Relaxed structures: amorphous SiO2/HfO2 with an oxide layer of 75% Yb and 25% Nd

Each slab has the added oxide between SiO2 below and HfO2 above. Learned potentials melted, quenched and relaxed it. DFT then relaxed only its middle, for up to 12 steps.

A slab (Hf24Nd2O108Si24Yb6), relaxed in r2SCAN:
164
Lattice="10.5 0 0 0 10.5 0 0 0 29" pbc="T T F"
O 0.8 4.905 5.11
O 2.121 7.28 5.094
O 3.674 9.359 5.399
O 4.831 1.484 5.503
O 0.813 2.128 5.455
O 10.127 7.461 5.465
O 3.021 3.514 5.57
Si 0.868 6.426 5.677
O 6.137 9.443 5.734
Si 1.425 3.586 5.858
O 0.05 10.174 5.868
Si 4.831 10.38 5.977
Si 3.241 7.932 6.065
O 5.405 4.219 6.243
O 4.287 6.705 6.25
Si 4.372 2.923 6.259
Si 9.913 8.779 6.418
O 6.742 6.724 6.486
Si 0.687 0.964 6.605
O 8.355 8.876 6.648
Si 6.857 8.357 6.73
Si 5.452 5.758 6.857
O 2.126 0.716 7.347
O 1.055 6.288 7.296
O 1.073 3.748 7.433
O 2.691 8.242 7.583
O 4.603 10.493 7.57
O 10.264 1.556 7.829
O 4.023 2.496 7.802
O 0.096 8.623 7.88
Si 3.498 0.993 8.2
Si 1.317 7.613 8.186
O 6.269 8.581 8.216
O 5.309 5.519 8.463
Si 0.381 2.865 8.588
O 9.948 3.961 9.366
O 1.409 7.267 9.734
O 3.44 0.79 9.803
O 1.22 2.139 9.786
O 8.359 2.153 9.928
Si 5.097 5.784 10.017
O 5.947 1.311 10.235
Yb 6.523 8.683 10.223
O 3.873 6.731 10.408
Si 9.104 3.393 10.621
O 7.953 10.097 10.669
Si 7.465 1.098 10.756
O 6.474 6.524 10.783
Si 4.633 0.624 10.907
O 5.437 4.425 10.869
Si 2.356 7.047 11.032
O 4.976 9.605 11.224
O 8.137 4.471 11.307
Si 1.046 1.936 11.372
Si 6.716 5.097 11.684
O 10.182 2.827 11.763
O 2.285 8.497 11.808
O 1.92 5.843 11.943
O 1.077 0.431 12.002
O 2.15 2.901 12.067
O 4.301 1.468 12.276
O 7.563 1.759 12.268
Si 1.426 9.473 12.758
Si 3.476 2.647 13
O 4.12 4.109 13.213
O 9.624 6.069 13.159
O 10.496 8.757 13.216
O 6.431 5.217 13.259
Nd 0.83 4.634 13.463
Si 7.738 1.245 13.763
O 7.621 10.131 13.911
Si 5.021 5.114 14.137
Si 10.161 7.273 14.052
O 2.169 9.707 14.185
O 2.864 2.255 14.41
O 4.376 6.55 14.37
O 9.126 1.676 14.522
O 6.489 1.735 14.693
O 1.093 6.72 14.659
Yb 9.497 9.867 15.123
O 9.273 7.83 15.26
O 5.224 4.425 15.601
Nd 2.919 7.63 15.626
Yb 6.111 10.179 15.572
Yb 2.656 0.719 15.669
O 0.511 3.794 15.739
O 4.158 9.477 16.157
O 0.548 0.549 16.261
Hf 9.744 2.539 16.328
Hf 6.075 2.795 16.373
O 7.968 3.647 16.406
O 7.963 10.25 16.493
O 4.747 1.261 16.561
O 2.728 6.559 17.752
O 6.799 1.553 17.95
O 2.534 1.161 17.959
O 9.586 1.269 18.119
O 9.753 3.752 18.109
O 6.031 3.875 18.141
Hf 7.929 4.902 18.148
O 2.453 9.188 18.069
O 2.692 3.893 18.177
Yb 0.939 5.131 18.25
O 9.732 9.209 18.213
O 6.076 9.403 18.17
Hf 4.205 10.383 18.19
Hf 0.833 0.033 18.395
Yb 4.387 5.22 18.433
O 9.295 6.312 18.473
O 6.53 6.409 18.481
Hf 7.96 10.429 18.483
O 4.503 1.392 19.549
Hf 2.699 2.563 19.606
Hf 2.617 7.796 19.578
Hf 5.985 7.941 19.632
Hf 6.208 2.487 19.678
Hf 9.697 2.529 19.74
Hf 9.806 7.836 19.655
O 0.984 6.673 19.752
O 0.914 1.386 19.88
O 4.328 6.753 19.873
O 7.917 3.961 19.988
O 7.887 8.844 20.039
O 4.299 9.233 20.015
O 7.943 1.29 20.105
O 0.888 3.889 20.119
O 0.915 9.185 20.122
O 4.417 3.857 20.161
O 2.649 2.743 21.75
O 6.146 2.745 21.752
O 9.648 2.74 21.755
O 2.648 7.991 21.766
O 6.147 7.993 21.767
O 9.648 7.989 21.765
O 2.649 0.017 21.954
O 6.151 0.018 21.956
O 9.649 0.012 21.959
O 2.648 5.269 21.951
O 6.154 5.269 21.956
O 9.651 5.267 21.952
Hf 0.899 4.155 22.236
Hf 4.4 4.157 22.236
Hf 7.901 4.155 22.24
Hf 0.9 9.403 22.25
Hf 4.399 9.405 22.25
Hf 7.898 9.403 22.252
Hf 2.65 1.494 23.336
Hf 6.15 1.493 23.337
Hf 9.65 1.489 23.338
Hf 2.65 6.736 23.346
Hf 6.151 6.738 23.347
Hf 9.651 6.735 23.346
O 0.902 2.784 23.707
O 4.396 2.785 23.707
O 7.895 2.782 23.709
O 0.9 8.031 23.722
O 4.398 8.031 23.722
O 7.895 8.029 23.723
O 0.9 0.345 23.768
O 4.4 0.346 23.767
O 7.9 0.344 23.772
O 0.899 5.589 23.767
O 4.399 5.59 23.766
O 7.905 5.589 23.77

A slab (Hf24Nd2O108Si24Yb6), relaxed in r2SCAN:
164
Lattice="10.5 0 0 0 10.5 0 0 0 29" pbc="T T F"
O 8.537 1.519 5.198
O 7.627 9.33 5.234
O 7.318 6.586 5.3
O 9.685 7.836 5.43
O 0.241 3.421 5.54
O 8.149 4.062 5.473
O 1.026 5.926 5.704
O 5.529 4.662 5.845
Si 7.677 0.293 5.928
Si 9.214 2.897 5.857
Si 8.112 7.9 5.864
Si 7.079 5.138 6.034
O 2.837 4.144 6.092
Si 1.261 4.443 6.342
Si 0.442 7.311 6.282
O 6.146 0.677 6.362
O 1.574 8.473 6.548
Si 4.309 4.074 6.77
O 4.557 2.524 7.083
O 8.451 0.153 7.346
O 9.367 2.627 7.455
O 7.882 7.853 7.485
O 7.405 5.312 7.626
Si 5.653 1.527 7.681
O 10.353 6.924 7.733
O 3.285 7.091 7.846
Si 2.449 8.462 7.932
O 0.984 4.418 7.961
Si 8.473 1.536 8.215
O 4.376 4.827 8.205
O 7.002 2.208 8.284
O 3.362 9.729 8.28
Si 7.291 6.694 8.474
O 5.745 7.101 8.622
Si 4.351 6.326 8.781
O 4.962 1.04 9.026
O 1.498 8.295 9.222
Si 0.18 7.335 9.316
Si 1.004 4.41 9.58
Si 4.044 10.371 9.563
O 8.995 1.24 9.699
O 0.526 5.895 10.048
O 7.78 6.411 9.958
O 0.088 3.246 10.214
O 2.453 4.077 10.244
O 9.703 8.171 10.257
O 3.961 6.169 10.374
O 5.161 9.509 10.377
O 2.864 0.362 10.542
Si 9.547 2.222 10.872
Si 3.694 4.698 11.062
O 5.029 3.849 11.206
O 8.373 3.003 11.604
Yb 8.246 7.547 11.557
O 10.225 1.163 11.928
Si 5.61 9.769 11.916
Si 2.844 0.447 12.142
Yb 6.468 2.754 12.169
O 6.555 8.6 12.407
O 6.141 0.693 12.504
O 3.116 1.924 12.61
O 4.054 9.82 12.568
O 3.204 4.848 12.699
O 1.553 10.064 12.763
Si 10.463 0.029 13.015
O 9.433 9.195 12.976
O 8.242 7.061 13.829
Si 3.267 5.932 13.911
O 4.544 6.919 13.871
O 1.984 6.951 13.954
Yb 3.189 8.81 14.209
O 6.514 3.111 14.311
Si 8.865 8.457 14.346
Yb 3.239 2.956 14.412
O 10.275 0.425 14.547
O 3.177 0.446 14.798
O 1.271 2.837 15.03
O 9.144 3.267 15.041
Nd 5.664 0.589 15.298
O 3.236 5.073 15.313
Nd 6.297 7.022 15.353
O 7.791 9.107 15.445
Si 7.573 3.37 15.527
O 10.029 8.174 15.452
O 4.77 8.857 15.729
Yb 1.358 0.613 15.854
Si 0.025 3.42 15.859
Yb 1.121 6.786 15.911
O 4.328 2.234 16.077
O 2.063 8.84 16.069
O 7.463 4.883 16.231
O 7.447 1.99 16.48
O 0.022 4.947 16.459
O 0.121 2.479 17.224
Hf 9.103 8.799 17.251
Hf 3.532 8.905 17.424
O 5.037 6.817 17.504
O 5.018 0.139 17.641
O 2.494 6.872 17.59
O 10.35 10.418 17.559
O 2.544 0.279 17.681
O 2.54 3.568 17.683
O 10.306 7.161 17.733
O 7.73 7.321 17.732
Hf 8.887 5.491 17.908
Hf 8.882 1.541 18.036
Hf 3.834 1.965 17.994
O 5.161 3.691 18.005
Hf 3.697 5.224 18.044
O 7.838 10.139 18.121
O 8.505 3.548 18.265
Hf 1.156 0.006 19.248
Hf 6.223 0.119 19.233
Hf 1.12 3.459 19.171
Hf 6.179 6.969 19.151
O 2.358 8.794 19.224
Hf 6.648 3.552 19.291
Hf 1.163 7.075 19.267
O 7.462 5.426 19.394
O 7.488 1.711 19.496
O 2.257 1.848 19.52
O 2.238 5.248 19.487
O 10.228 5.275 19.539
O 5.33 8.784 19.598
O 10.227 1.719 19.658
O 5.014 1.767 19.692
O 4.896 5.485 19.719
O 10.325 8.821 19.712
O 0.942 0.051 21.338
O 6.188 0.06 21.314
O 0.943 3.544 21.336
O 6.19 3.549 21.316
O 0.941 7.049 21.339
O 6.188 7.053 21.318
O 8.915 0.048 21.522
O 3.659 0.052 21.517
O 8.915 3.546 21.524
O 3.661 3.551 21.52
O 8.916 7.049 21.526
O 3.659 7.053 21.516
Hf 4.778 1.802 21.798
Hf 10.033 1.797 21.818
Hf 4.777 5.302 21.799
Hf 10.03 5.297 21.821
Hf 4.776 8.804 21.797
Hf 10.031 8.8 21.821
Hf 2.197 0.05 22.919
Hf 7.439 0.051 22.903
Hf 2.197 3.548 22.918
Hf 7.438 3.547 22.904
Hf 2.198 7.05 22.919
Hf 7.439 7.05 22.905
O 0.902 1.801 23.296
O 3.347 1.799 23.336
O 6.146 1.806 23.275
O 8.588 1.796 23.337
O 0.901 5.299 23.295
O 3.345 5.301 23.334
O 6.145 5.304 23.272
O 8.585 5.297 23.336
O 0.902 8.801 23.296
O 3.346 8.8 23.335
O 6.146 8.809 23.268
O 8.586 8.8 23.338

A slab (Hf24Nd2O108Si24Yb6), relaxed in r2SCAN:
164
Lattice="10.5 0 0 0 10.5 0 0 0 29" pbc="T T F"
O 0.289 7.352 5.174
O 8.168 8.371 5.173
O 7.539 0.433 5.333
O 5.524 9.154 5.304
O 8.546 5.795 5.382
O 2.95 8.216 5.379
O 7.878 3.098 5.708
Si 9.219 7.242 5.707
Si 7.068 9.426 5.774
O 3.415 0.221 6.035
Si 4.06 9.236 6.034
O 9.895 1.526 6.101
O 10.325 4.081 6.079
Si 1.636 7.568 6.101
Si 8.265 1.59 6.21
O 1.94 2.366 6.228
Si 8.732 4.411 6.201
Si 0.412 2.685 6.644
O 2.099 6.208 6.874
Si 2.875 1.327 7.079
O 9.375 7.399 7.325
O 1.203 8.597 7.291
O 7.112 9.356 7.407
O 4.313 8.902 7.585
O 4.19 2.051 7.725
O 8.316 4.594 7.745
O 7.849 1.303 7.789
O 6.402 6.741 8.037
O 9.588 9.929 8.038
Si 10.303 8.498 8.088
O 1.874 0.763 8.269
O 0.317 2.795 8.273
O 5.764 4.244 8.274
O 3.12 4.274 8.299
Si 2.657 5.803 8.348
Si 8.041 10.284 8.374
Si 6.99 5.256 8.505
Si 5.152 7.775 8.477
Si 4.426 3.384 8.627
O 3.954 6.67 8.804
Si 1.056 1.801 9.328
O 1.593 5.73 9.582
O 0.081 8.415 9.7
O 5.469 8.571 9.812
O 7.662 9.932 9.85
O 7.333 5.253 10.093
O 0.355 0.658 10.223
O 4.517 2.826 10.168
O 1.483 3.037 10.37
O 9.841 4.696 10.379
Si 0.944 4.585 10.573
Si 0.771 9.6 10.642
O 2.328 9.318 10.748
O 5.331 0.328 10.87
Si 6.5 9.664 10.993
Si 8.496 5.062 11.197
Si 4.824 1.784 11.391
Nd 3.894 8.02 11.609
O 6.257 8.347 11.981
O 1.226 5.063 12.101
O 0.046 9.578 12.115
O 3.438 1.462 12.249
O 8.53 6.329 12.217
O 7.58 10.344 12.188
O 5.941 2.363 12.411
O 8.345 3.865 12.36
Yb 7.987 1.685 12.954
O 2.209 7.306 13.214
Yb 8.049 8.396 13.161
O 4.613 4.833 13.445
O 3.945 9.49 13.377
Si 1.37 5.943 13.458
Si 3.374 0.5 13.562
Si 0.22 10.234 13.601
O 9.919 1.122 13.891
O 1.806 0.038 14.025
Hf 8.636 5.127 14.045
O 10.462 6.231 14.22
Yb 5.528 3.17 14.448
O 9.954 9.067 14.426
O 2.164 5.082 14.569
O 4.337 1.191 14.698
Si 3.767 5.225 14.749
O 6.758 9.093 14.685
O 8.185 6.895 14.847
O 7.102 1.622 14.878
Yb 2.895 8.44 15.061
O 7.076 4.561 15.203
O 4.138 6.726 15.247
O 9.474 3.922 15.415
Hf 5.966 0.052 15.582
O 4.106 4.063 15.858
Hf 9.91 7.597 15.927
Yb 10.115 1.958 16.023
O 1.484 2.55 16.098
Nd 6.189 7.279 16.193
O 4.48 9.266 16.185
O 1.179 8.52 16.406
O 8.492 8.565 16.744
Hf 8.374 4.516 17.076
Hf 2.567 3.667 17.284
O 9.626 6.064 17.424
O 6.569 10.298 17.497
O 10.07 0.444 17.713
O 6.789 5.527 17.696
O 2.507 5.59 17.704
O 2.789 0.363 17.886
O 9.041 2.897 17.948
Hf 1.249 9.636 18.177
O 5.327 7.641 18.355
Yb 4.541 9.593 18.364
O 3.892 2.902 18.467
Hf 8.319 9.607 18.452
O 1.246 2.8 18.911
O 2.681 8.398 18.888
O 10.211 8.547 18.895
Hf 10.032 1.752 19.422
Hf 2.866 6.504 19.379
O 7.835 7.944 19.423
Hf 2.928 1.596 19.521
Hf 6.404 6.423 19.483
Hf 9.717 6.731 19.509
O 1.076 0.392 19.929
O 8.444 0.493 19.874
O 4.45 0.358 20.01
O 8.216 5.452 19.955
O 4.591 5.649 19.994
O 1.021 5.902 19.954
O 2.865 1.64 21.609
O 6.361 1.637 21.608
O 9.864 1.635 21.608
O 2.857 6.889 21.604
O 6.364 6.886 21.605
O 9.866 6.886 21.606
O 2.863 4.362 21.799
O 6.364 4.361 21.799
O 9.864 4.357 21.795
O 2.864 9.614 21.8
O 6.364 9.61 21.797
O 9.864 9.61 21.797
Hf 1.115 0.23 22.091
Hf 4.614 0.231 22.092
Hf 8.114 0.228 22.09
Hf 1.113 5.48 22.088
Hf 4.613 5.478 22.087
Hf 8.115 5.477 22.088
Hf 2.863 2.895 23.192
Hf 6.363 2.893 23.191
Hf 9.864 2.893 23.19
Hf 2.862 8.143 23.188
Hf 6.363 8.143 23.187
Hf 9.864 8.142 23.188
O 1.114 1.602 23.563
O 4.614 1.603 23.564
O 8.113 1.601 23.559
O 1.111 4.044 23.617
O 4.613 4.045 23.617
O 8.115 4.044 23.618
O 1.113 6.851 23.561
O 4.609 6.853 23.555
O 8.115 6.851 23.558
O 1.112 9.293 23.617
O 4.614 9.293 23.617
O 8.113 9.292 23.617

A slab (Hf24Nd2O108Si24Yb6), relaxed in r2SCAN:
164
Lattice="10.5 0 0 0 10.5 0 0 0 29" pbc="T T F"
O 8.62 4.161 5.168
O 0.747 5.16 5.326
O 5.714 4.137 5.36
O 2.702 7.331 5.453
O 5.277 7.773 5.639
O 3.892 2.138 5.788
Si 7.195 4.681 5.838
O 7.341 6.293 5.777
Si 10.064 4.243 5.987
Si 2.022 5.938 6.042
O 3.81 9.864 5.965
O 3.202 4.806 6.076
Si 4.367 3.67 6.21
Si 3.845 8.242 6.207
O 0.061 2.708 6.336
O 7.486 8.92 6.426
Si 6.628 7.547 6.493
O 9.301 0.423 6.606
Si 3.911 0.792 6.746
O 9.757 8.275 7.339
Si 8.727 9.537 7.257
O 7.202 4.192 7.376
O 9.688 4.899 7.439
O 1.394 6.51 7.425
Si 9.943 1.676 7.461
O 5.21 1.019 7.742
O 2.667 0.768 7.756
O 4.679 3.568 7.8
O 3.847 7.892 7.811
O 6.277 7.185 8.06
Si 0.535 7.675 8.146
Si 8.517 4.153 8.296
O 8.979 2.593 8.412
O 1.433 8.998 8.389
O 0.371 0.977 8.592
Si 5.148 2.332 8.728
O 8.257 10.079 8.707
Si 1.675 0.043 8.793
Si 4.896 7.31 8.918
O 6.581 2.619 9.5
O 8.356 5.163 9.548
O 10.47 6.939 9.486
O 4.344 6.032 9.713
O 4.13 2.222 10.003
O 5.077 8.495 10.021
Si 9.73 5.722 10.247
O 0.09 4.294 10.331
Si 8.33 9.882 10.34
O 1.928 0.04 10.404
O 9.885 9.783 10.844
O 7.71 0.714 10.971
Si 7.199 2.218 10.974
O 7.475 8.668 10.983
Si 0.621 0.184 11.394
O 0.226 1.75 11.392
Si 4.405 5.961 11.361
Si 5.921 8.359 11.424
Si 4.428 2.784 11.512
O 8.462 3.123 11.47
Si 10.097 3.217 11.462
O 4.447 4.375 11.637
O 9.437 6.176 11.758
O 5.793 6.75 11.81
O 5.921 2.294 11.982
O 3.197 6.62 12.17
O 3.314 2.174 12.512
O 5.239 9.265 12.561
O 0.225 3.85 12.848
O 1.127 10.235 12.873
Nd 3.529 10.452 13.434
Hf 10.113 5.724 13.52
O 0.843 7.148 13.934
Yb 2.112 3.249 13.96
Yb 3.033 6.843 14.242
O 8.734 8.76 14.407
O 3.463 4.712 14.538
Yb 0.39 9.125 14.58
O 8.636 5.739 14.751
O 2.639 8.926 14.952
O 2.628 1.538 15.052
O 0.553 4.619 15.243
O 7.109 0.397 15.346
O 8.673 2.761 15.629
Si 8.193 9.742 15.601
O 4.793 6.845 15.711
Yb 7.025 6.856 15.664
O 6.495 4.64 15.919
O 9.703 10.262 16.173
Hf 9.01 4.451 16.34
Hf 4.596 4.858 16.286
O 2.106 6.446 16.411
Yb 6.977 2.046 16.596
Si 1.438 5.001 16.599
O 7.508 8.695 16.672
O 2.601 3.898 16.854
Hf 3.042 1.784 17
O 4.842 2.837 17.04
Yb 3.053 8.399 17.106
O 3.857 10.488 17.253
O 8.129 6.116 17.372
O 0.292 4.63 17.712
O 1.133 1.823 17.764
O 1.057 9.135 17.779
Hf 10.274 0.359 18.124
O 8.229 0.764 18.144
O 8.13 3.597 18.084
O 4.652 5.29 18.343
O 4.809 8.428 18.396
Nd 7.826 8.697 18.972
O 3.434 1.799 19.082
O 6.015 1.772 19.145
O 2.588 7.125 19.123
Hf 4.49 10.492 19.231
Hf 4.665 3.389 19.297
Hf 8.153 5.507 19.252
Hf 0.892 3.283 19.359
O 9.639 6.996 19.397
Hf 0.84 8.027 19.486
O 9.989 1.815 19.619
Hf 7.961 2.286 19.574
Hf 4.595 6.946 19.597
O 6.639 6.797 19.673
O 9.959 9.633 19.784
O 2.726 4.15 19.92
O 6.528 4.168 19.974
O 9.751 4.337 19.999
O 2.853 9.692 19.977
O 6.234 9.823 20.023
O 1.069 3.037 21.537
O 4.567 3.042 21.534
O 8.075 3.037 21.537
O 1.072 8.286 21.544
O 4.571 8.29 21.542
O 8.08 8.285 21.545
O 1.067 0.314 21.74
O 4.569 0.316 21.734
O 8.072 0.312 21.738
O 1.07 5.564 21.738
O 4.571 5.568 21.73
O 8.072 5.565 21.734
Hf 2.821 4.454 22.018
Hf 6.32 4.455 22.017
Hf 9.821 4.452 22.022
Hf 2.818 9.702 22.027
Hf 6.319 9.703 22.026
Hf 9.821 9.7 22.031
Hf 1.068 1.791 23.125
Hf 4.568 1.792 23.119
Hf 8.07 1.789 23.123
Hf 1.071 7.037 23.129
Hf 4.573 7.038 23.124
Hf 8.074 7.036 23.128
O 2.819 0.646 23.549
O 6.317 0.645 23.547
O 2.818 3.087 23.493
O 6.317 3.085 23.489
O 9.819 3.085 23.498
O 2.825 5.891 23.546
O 6.321 5.892 23.545
O 2.82 8.334 23.501
O 6.322 8.334 23.498
O 9.824 8.332 23.507
O 9.818 0.643 23.553
O 9.82 5.89 23.55

A slab (Hf24Nd2O108Si24Yb6), relaxed in r2SCAN:
164
Lattice="10.5 0 0 0 10.5 0 0 0 29" pbc="T T F"
O 6.755 5.609 5.275
O 3.919 6.022 5.265
O 9.316 6.219 5.282
O 10.026 8.776 5.281
O 8.464 3.611 5.449
O 1.366 6.71 5.447
O 8.96 0.891 5.664
Si 8.218 5.173 5.848
Si 10.4 7.28 5.849
Si 5.292 5.45 5.948
O 2.693 2.35 5.962
O 5.055 3.831 6.016
O 0.951 0.298 6.129
Si 9.948 10.167 6.131
Si 2.692 6.386 6.299
Si 8.991 2.382 6.368
Si 4.161 2.634 6.633
O 0.071 2.704 6.641
O 4.995 1.237 6.656
Si 1.38 1.749 6.727
O 3.12 7.67 7.193
O 5.401 6.365 7.315
O 5.299 9.043 7.267
O 2.547 5.173 7.392
O 8.339 5.241 7.467
O 10.437 7.407 7.48
O 9.418 9.768 7.63
O 8.08 2.36 7.722
Si 5.199 0.071 7.782
Si 4.609 7.704 7.85
O 3.86 3.095 8.155
O 1.715 1.569 8.29
O 6.625 0.3 8.49
Si 9.597 8.398 8.479
Si 3.162 4.442 8.72
O 8.208 7.57 8.749
O 3.906 0.121 8.761
Si 8.342 5.941 8.908
Si 7.31 1.721 9.002
Si 2.619 0.847 9.437
O 4.613 7.59 9.444
O 6.227 2.865 9.459
O 4.47 4.953 9.536
O 7.025 5.413 9.648
O 1.978 4.533 9.802
O 9.597 5.612 9.885
O 10.164 8.711 9.943
Si 5.897 4.363 10.006
O 2.098 7.952 9.996
O 8.214 1.486 10.348
O 1.567 10.45 10.264
O 3.252 1.784 10.581
Si 3.546 7.671 10.64
Si 1.06 8.978 10.7
Si 2.236 4.991 11.344
O 9.575 3.498 11.388
Si 9.705 5.131 11.453
O 3.217 6.306 11.529
O 4.051 8.924 11.536
O 5.847 4.353 11.633
Si 8.753 2.16 11.737
O 0.79 5.509 11.948
Si 3.227 2.168 12.147
O 2.837 3.722 12.079
O 1.021 8.824 12.307
O 8.665 5.731 12.461
O 9.586 1.225 12.738
O 4.806 2.124 12.695
O 7.414 2.55 12.764
Si 5.923 3.31 12.837
O 6.033 7.894 12.945
Si 4.689 8.732 13.033
O 2.391 1.323 13.199
Yb 0.817 10.485 13.698
Hf 1.78 6.866 13.813
O 3.479 7.908 13.79
Nd 7.12 6.301 14.012
O 2.631 5.137 14.066
O 4.739 9.942 14.093
O 5.635 4.05 14.252
O 0.092 7.282 14.504
Yb 8.367 1.52 14.701
O 9.665 10.461 15.116
Nd 4.704 1.457 15.208
O 6.816 0.523 15.535
Hf 3.929 5.138 15.5
O 5.301 6.591 15.637
O 1.626 9.693 15.591
O 8.093 7.272 15.765
Yb 4.106 8.516 15.818
O 2.58 6.807 15.908
Yb 9.812 8.524 15.919
O 8.15 3.132 16.064
O 3.286 3.197 16.077
O 3.742 0.206 16.718
O 5.694 8.607 17.535
Hf 1.999 10.192 17.475
Yb 7.01 10.363 17.542
O 5.819 1.783 17.619
O 3.555 5.164 17.604
Yb 7.136 6.968 17.579
O 0.663 8.294 17.64
O 1.135 1.637 17.668
Hf 2.229 3.402 17.748
O 0.947 5.004 17.68
Hf 7.374 3.114 17.827
O 6.359 4.91 17.751
O 3.144 8.493 17.798
O 8.545 8.921 17.934
Hf 2.186 6.735 17.968
O 8.494 1.242 18.265
O 8.922 6.549 18.863
O 8.962 3.532 19.019
O 3.596 3.146 19.136
Hf 10.177 1.672 19.163
Hf 4.933 5.063 19.204
Hf 9.941 8.359 19.203
Hf 4.73 1.469 19.293
Hf 10.158 5.058 19.257
Hf 4.602 8.604 19.254
O 3.429 10.437 19.322
O 3.587 6.75 19.468
O 0.441 10.264 19.502
O 6.044 10.298 19.646
O 0.912 3.311 19.689
O 6.097 3.279 19.746
O 0.872 6.797 19.701
O 6.069 6.832 19.651
O 4.93 1.55 21.321
O 10.18 1.555 21.319
O 4.934 5.051 21.322
O 10.184 5.056 21.32
O 10.187 8.549 21.322
O 4.936 8.556 21.324
O 2.205 1.55 21.515
O 7.455 1.551 21.518
O 2.209 5.051 21.517
O 7.459 5.052 21.516
O 7.461 8.549 21.517
O 2.214 8.55 21.515
Hf 1.091 3.301 21.802
Hf 6.341 3.302 21.805
Hf 1.093 6.801 21.806
Hf 6.345 6.8 21.806
Hf 1.094 10.299 21.802
Hf 6.342 10.299 21.806
Hf 3.676 1.549 22.904
Hf 8.926 1.551 22.903
Hf 3.676 5.048 22.905
Hf 8.928 5.051 22.905
Hf 3.68 8.549 22.907
Hf 8.93 8.55 22.905
O 2.527 3.298 23.331
O 4.968 3.3 23.274
O 7.778 3.303 23.332
O 10.218 3.303 23.271
O 2.53 6.801 23.335
O 4.971 6.798 23.275
O 7.781 6.8 23.334
O 10.222 6.801 23.277
O 2.529 10.299 23.331
O 4.971 10.302 23.279
O 7.78 10.299 23.332
O 10.22 10.303 23.27

A slab (Hf24Nd2O108Si24Yb6), relaxed in r2SCAN:
164
Lattice="10.5 0 0 0 10.5 0 0 0 29" pbc="T T F"
O 9.346 1.275 5.137
O 10.116 6.56 5.122
O 10.09 9.16 5.053
O 9.196 4.045 5.269
O 2.081 8.043 5.362
Si 0.441 7.893 5.634
O 7.469 5.895 5.803
Si 9.2 10.285 5.829
Si 9.087 5.543 5.914
O 7.614 9.796 5.925
O 4.703 9.292 5.953
O 5.853 1.203 6.119
Si 9.341 2.633 6.058
O 4.55 5.86 6.109
Si 3.198 8.731 6.434
Si 6.062 10.117 6.464
O 5.995 3.833 6.58
Si 6.083 5.442 6.576
O 8.076 2.392 7.037
O 0.166 2.857 6.96
O 2.293 9.936 7.029
Si 6.465 2.39 7.062
O 10.027 10.475 7.234
Si 3.392 6.002 7.311
O 0.282 7.858 7.276
O 1.754 5.787 7.377
O 9.614 5.577 7.49
O 3.493 7.612 7.587
Si 1.002 10.329 7.928
O 6.267 6.156 8.019
Si 0.398 6.431 8.086
O 6.15 9.936 8.081
O 3.85 4.76 8.28
O 1.461 1.271 8.51
Si 0.568 2.601 8.502
O 6.029 2.026 8.58
O 1.486 3.794 9.215
Si 6.251 0.527 9.26
O 9.689 2.524 9.328
Si 5.008 5.402 9.317
O 0.674 9.617 9.39
O 0.829 6.31 9.631
O 7.796 0.598 9.731
Si 1.971 5.128 10.085
Si 8.774 1.714 10.346
O 6.172 4.798 10.255
O 3.592 5.774 10.266
O 5.302 10.495 10.451
Si 0.269 9.911 10.948
O 7.881 2.782 11.191
O 9.761 0.778 11.27
O 6.806 8.455 11.442
O 9.906 8.7 11.528
Si 6.856 4.045 11.579
O 1.548 4.805 11.591
Si 5.662 9.53 11.774
O 1.587 10.298 11.811
Yb 8.413 7.443 12.147
O 4.327 8.751 12.309
O 5.64 3.416 12.382
O 7.85 5.125 12.386
O 6.184 0.18 12.821
Si 1.674 5.355 13.112
O 2.632 6.662 13.095
Si 1.857 0.02 13.422
Yb 5.065 1.832 13.537
Si 3.498 8.002 13.525
Nd 8.613 0.789 13.601
O 0.125 5.88 13.572
O 9.658 2.843 13.671
O 2.905 1.229 13.815
O 2.371 9.094 14.004
O 0.454 0.479 14.119
O 2.01 4.113 14.052
Hf 9.158 4.649 14.068
O 8.403 8.104 14.068
O 6.787 2.107 14.693
O 4.441 7.561 14.732
Yb 0.993 2.483 14.951
O 8.207 5.733 15.446
O 7.63 10.111 15.472
Si 8.1 8.582 15.563
O 10.193 4.278 15.874
O 9.448 1.758 16.276
Yb 7.425 1.413 16.537
O 5.794 5.242 16.475
Nd 0.544 6.465 16.492
Yb 4.037 6.595 16.525
O 6.961 7.729 16.468
O 9.437 8.524 16.532
O 2.469 5.179 16.634
Si 7.149 6.077 16.579
O 2.284 7.964 16.953
O 1.342 2.583 17.245
Hf 9.924 3.192 17.579
O 7.814 2.826 18.135
O 7.677 5.674 18.096
O 4.292 2.691 18.157
Hf 2.608 3.92 18.241
O 7.706 0.068 18.315
O 4.576 7.891 18.296
O 0.621 4.849 18.448
Hf 9.606 9.252 18.432
O 0.946 10.214 18.408
O 4.413 10.378 18.43
Yb 5.974 4.005 18.511
O 4.204 5.285 18.497
Hf 2.738 9.073 18.5
O 0.087 7.561 18.727
Hf 6.151 9.109 18.936
O 8.038 8.213 19.15
O 9.83 2.276 19.517
Hf 4.279 1.378 19.801
O 2.425 2.391 19.818
Hf 0.923 1.08 19.941
Hf 7.87 1.419 19.861
O 2.502 7.622 19.881
O 6.089 2.362 20.007
Hf 0.835 6.188 19.955
Hf 7.709 6.443 19.991
Hf 4.263 6.564 19.97
O 5.978 7.669 20.314
O 9.558 10.362 20.329
O 2.543 5.109 20.373
O 6.116 5.167 20.36
O 2.642 10.389 20.387
O 6.132 10.409 20.418
O 9.474 5.49 20.454
O 0.809 1.099 22.035
O 4.32 1.094 22.04
O 7.82 1.098 22.037
O 0.804 6.347 22.033
O 4.319 6.343 22.035
O 7.808 6.349 22.036
O 0.809 3.823 22.226
O 4.312 3.817 22.224
O 7.809 3.822 22.228
O 0.814 9.073 22.222
O 4.317 9.07 22.227
O 7.815 9.072 22.233
Hf 2.561 4.936 22.514
Hf 6.061 4.94 22.518
Hf 9.558 4.941 22.517
Hf 2.565 10.189 22.519
Hf 6.068 10.189 22.522
Hf 9.565 10.193 22.52
Hf 0.81 2.356 23.618
Hf 4.313 2.356 23.619
Hf 7.812 2.356 23.619
Hf 0.811 7.606 23.613
Hf 4.314 7.603 23.616
Hf 7.814 7.603 23.62
O 2.562 1.064 23.986
O 6.069 1.065 23.991
O 9.565 1.065 23.993
O 2.561 3.505 24.044
O 6.058 3.507 24.048
O 9.56 3.507 24.046
O 2.562 6.314 23.978
O 6.063 6.314 23.992
O 9.559 6.315 23.988
O 2.562 8.754 24.044
O 6.062 8.755 24.049
O 9.568 8.756 24.046
